Relaxed structures: Fm-3m NbN(100) on P63/mmc Mg(10-10)

5 cells of NbN(100) on 3 of Mg(10-10), with [011] along [1-210]; the film is strained by +0.9% and +0.9% in the plane and +0.0% along its normal. The learned potential PET-MAD placed the film on the substrate, for up to three pairs of terminations. DFT then relaxed up to 6 Å on each side of the interface, with the rest of the substrate held and the rest of the film rigid, and the same atoms of each slab alone.

The interface (30 Mg, 30 N and 30 Nb atoms), relaxed in r2SCAN+rVV10:
90
Lattice="3.1418 0 0 0 15.7095 0 0 0 38.4" pbc="T T F"
Mg 3.138 3.925 6.737
Mg 3.138 9.161 6.737
Mg 3.138 14.398 6.737
Mg 1.567 1.307 7.5
Mg 1.567 6.543 7.5
Mg 1.567 11.78 7.5
Mg 1.568 3.927 9.427
Mg 1.568 9.163 9.427
Mg 1.568 14.399 9.427
Mg 3.14 1.31 10.279
Mg 3.14 6.546 10.279
Mg 3.14 11.783 10.279
Mg 0 3.927 12.133
Mg 0 9.164 12.133
Mg 0 14.4 12.133
Mg 1.571 1.309 13.04
Mg 1.571 6.546 13.04
Mg 1.571 11.782 13.04
Mg 1.589 14.399 14.701
Mg 1.574 3.978 14.909
Mg 1.57 9.117 14.892
Mg 3.141 6.563 15.943
Mg 0.014 1.498 15.957
Mg 3.139 11.569 15.958
Mg 0.026 14.377 17.117
Mg 1.616 3.562 18.117
Mg 1.54 9.465 18.108
Mg 1.601 0.531 18.583
Mg 1.567 6.504 18.619
Mg 1.586 12.502 18.581
N 1.604 3.412 20.408
N 1.557 9.606 20.378
N 1.598 12.724 20.647
N 1.619 0.317 20.657
Nb 0.037 2.001 20.754
Nb 0.026 4.824 20.778
N 1.569 6.512 20.761
Nb 3.121 8.183 20.775
Nb 3.13 11.024 20.756
Nb 0.065 14.372 20.774
Nb 1.55 3.401 22.73
Nb 1.561 9.701 22.723
Nb 1.449 0.153 22.771
Nb 1.5 12.928 22.761
N 3.095 1.769 22.885
N 3.118 5.004 22.933
Nb 1.537 6.6 22.921
N 3.12 8.137 22.924
N 3.118 11.31 22.896
N 3.046 14.394 22.999
N 1.645 0.192 25.01
N 1.622 3.298 24.958
N 1.601 9.605 24.963
N 1.621 12.741 25.012
N 1.587 6.427 25.093
Nb 0.029 8.02 25.139
Nb 0.096 1.754 25.178
Nb 0.049 4.81 25.2
Nb 0.058 11.144 25.178
Nb 0.112 14.322 25.203
Nb 1.332 0.416 27.261
N 2.903 1.987 27.261
Nb 1.332 3.558 27.261
N 2.903 5.129 27.261
Nb 1.332 6.7 27.261
N 2.903 8.271 27.261
Nb 1.332 9.842 27.261
N 2.903 11.413 27.261
Nb 1.332 12.984 27.261
N 2.903 14.555 27.261
N 1.336 0.422 29.42
N 1.336 3.564 29.42
N 1.336 6.706 29.42
N 1.336 9.848 29.42
N 1.336 12.99 29.42
Nb 2.906 1.991 29.594
Nb 2.906 5.133 29.594
Nb 2.906 8.275 29.594
Nb 2.906 11.417 29.594
Nb 2.906 14.559 29.594
Nb 1.337 0.419 31.516
Nb 1.337 3.561 31.516
Nb 1.337 6.703 31.516
Nb 1.337 9.845 31.516
Nb 1.337 12.987 31.516
N 2.911 1.992 31.787
N 2.911 5.134 31.787
N 2.911 8.276 31.787
N 2.911 11.418 31.787
N 2.911 14.559 31.787

The strained slab of Fm-3m NbN(100) alone (30 N and 30 Nb atoms), relaxed in r2SCAN+rVV10:
60
Lattice="3.1418 0 0 0 15.7095 0 0 0 25.6" pbc="T T F"
N 1.585 0.895 7.141
N 1.578 4.037 7.144
N 1.568 7.18 7.144
N 1.568 10.321 7.141
N 1.578 13.463 7.144
Nb 0.016 2.474 7.479
Nb 0.001 5.617 7.48
Nb 3.136 8.76 7.479
Nb 0.004 11.9 7.479
Nb 0.02 15.043 7.479
Nb 1.554 0.739 9.435
Nb 1.563 3.879 9.436
Nb 1.568 7.019 9.436
Nb 1.563 10.164 9.435
Nb 1.554 13.303 9.437
N 3.131 2.311 9.581
N 3.137 5.451 9.582
N 3.137 8.594 9.58
N 3.13 11.736 9.581
N 3.126 14.879 9.58
N 1.582 0.905 11.645
N 1.584 4.047 11.646
N 1.583 7.19 11.646
N 1.581 10.331 11.645
N 1.58 13.474 11.646
Nb 0.014 2.51 11.818
Nb 0.013 5.654 11.817
Nb 0.011 8.794 11.817
Nb 0.009 11.937 11.817
Nb 0.011 15.079 11.817
Nb 1.552 0.54 13.896
N 3.122 2.111 13.896
Nb 1.552 3.682 13.896
N 3.122 5.253 13.896
Nb 1.552 6.824 13.896
N 3.122 8.395 13.896
Nb 1.552 9.966 13.896
N 3.122 11.537 13.896
Nb 1.552 13.107 13.896
N 3.122 14.678 13.896
N 1.556 0.545 16.055
N 1.556 3.687 16.055
N 1.556 6.829 16.055
N 1.556 9.971 16.055
N 1.556 13.113 16.055
Nb 3.125 2.115 16.229
Nb 3.125 5.257 16.229
Nb 3.125 8.398 16.229
Nb 3.125 11.54 16.229
Nb 3.125 14.682 16.229
Nb 1.557 0.543 18.151
Nb 1.557 3.685 18.151
Nb 1.557 6.827 18.151
Nb 1.557 9.968 18.151
Nb 1.557 13.11 18.151
N 3.131 2.115 18.422
N 3.131 5.257 18.422
N 3.131 8.399 18.422
N 3.131 11.541 18.422
N 3.131 14.683 18.422
